Relaxed surfaces of Ag2GeTe3 (Cmc21)

Miller indices refer to the conventional cell with roughly a = 13.2 Å, b = 7.6 Å, c = 7.2 Å. A slab's termination, or an adsorbate's site, needn't be the most stable one. Unless it was free, the lattice is the bulk crystal's, which may come from another functional.

A (010) slab (12 Ag, 6 Ge and 18 Te atoms), relaxed in r2SCAN+rVV10:
36
Lattice="7.2762 0 0 0 13.2378 0 0 0 23.4417" pbc="T T F"
Te 2.466 6.619 7.077
Te 2.973 2.049 7.261
Te 2.973 11.189 7.261
Ge 0.16 6.619 7.984
Ag 0.498 2.454 8.244
Te 6.042 4.53 8.208
Te 6.042 8.708 8.208
Ag 0.498 10.783 8.244
Te 6.34 0 8.572
Ag 3.166 4.425 8.633
Ag 3.166 8.813 8.633
Ge 3.577 0 8.674
Ag 7.197 4.426 10.739
Ag 7.197 8.811 10.739
Ge 7.122 0 11.071
Te 2.554 0 11.156
Te 2.649 4.436 11.303
Te 2.649 8.802 11.303
Te 6.287 2.183 12.139
Te 6.287 11.055 12.139
Te 6.192 6.619 12.286
Ge 3.484 6.619 12.371
Ag 3.559 2.192 12.703
Ag 3.559 11.045 12.703
Ag 6.804 2.194 14.809
Ge 7.215 6.619 14.768
Ag 6.804 11.043 14.809
Te 2.701 6.619 14.869
Te 2.404 2.089 15.233
Ag 4.136 4.165 15.197
Ag 4.136 9.073 15.197
Te 2.404 11.149 15.233
Ge 3.798 0 15.458
Te 6.611 4.57 16.181
Te 6.611 8.668 16.181
Te 6.104 0 16.365

A (110) slab (8 Ag, 4 Ge and 12 Te atoms), relaxed in r2SCAN+rVV10:
24
Lattice="7.2762 0 0 0 7.6485 0 0 0 25.5819" pbc="T T F"
Te 2.457 1.51 6.931
Te 6.343 6.51 7.17
Ge 0.203 0.963 7.856
Ag 3.825 7.098 8.127
Te 6.271 2.605 9.334
Ag 3.521 2.193 9.382
Ag 0.051 5.202 9.442
Te 2.785 4.975 9.58
Ag 7.184 1.283 11.603
Te 2.657 1.068 11.746
Ge 3.396 6.25 11.718
Te 6.112 6.347 11.7
Te 6.296 2.672 13.836
Te 2.474 5.041 13.882
Ge 7.034 5.138 13.864
Ag 3.546 2.456 13.978
Te 6.423 6.413 16.002
Ag 3.689 6.186 16.14
Te 2.632 1.134 16.247
Ag 7.159 1.547 16.2
Ag 0.186 4.29 17.455
Ge 3.841 2.777 17.726
Te 2.705 4.878 18.412
Te 6.095 2.229 18.651

A (001) slab (8 Ag, 4 Ge and 12 Te atoms), relaxed in r2SCAN+rVV10 with the first 12 atoms held:
24
Lattice="7.6485 0 0 -3.8073 6.6335 0 0 0 26.4261" pbc="T T F"
Te 1.301 2.247 10.838
Te 5.004 4.359 11.058
Te 1.29 6.51 11.058
Ge 2.543 4.392 11.768
Ag 6.41 2.136 11.95
Ag -1.338 6.623 11.95
Te 2.54 4.386 14.476
Te 2.551 0.123 14.696
Te -1.163 2.274 14.696
Ge 1.298 2.241 15.406
Ag 5.179 0.011 15.588
Ag -2.569 4.497 15.588
Te 2.54 4.386 7.177
Te 2.56 0.153 7.353
Te -1.142 2.297 7.353
Ge 1.336 2.308 8.117
Ag 5.207 0.024 8.269
Ag -2.571 4.528 8.269
Te 1.156 1.996 18.043
Ag 6.113 1.639 18.121
Ag -1.622 6.117 18.121
Te 4.595 3.873 18.274
Te 1.072 5.913 18.274
Ge 2.28 3.937 19.585
